Relaxed crystal structures

Mn3Fe5 (Pmm2), relaxed in r2SCAN:
{"group": "Pmm2", "cell": {"a": 5.023, "b": 4.292, "c": 4.705}, "sites": [["Mn", "1a", 0, 0, 0], ["Mn", "2f", 0.2521, 0.5, 0.812], ["Fe", "1c", 0.5, 0, 0.0243], ["Fe", "2e", 0.2496, 0, 0.4922], ["Fe", "1b", 0, 0.5, 0.3229], ["Fe", "1d", 0.5, 0.5, 0.3147]]}
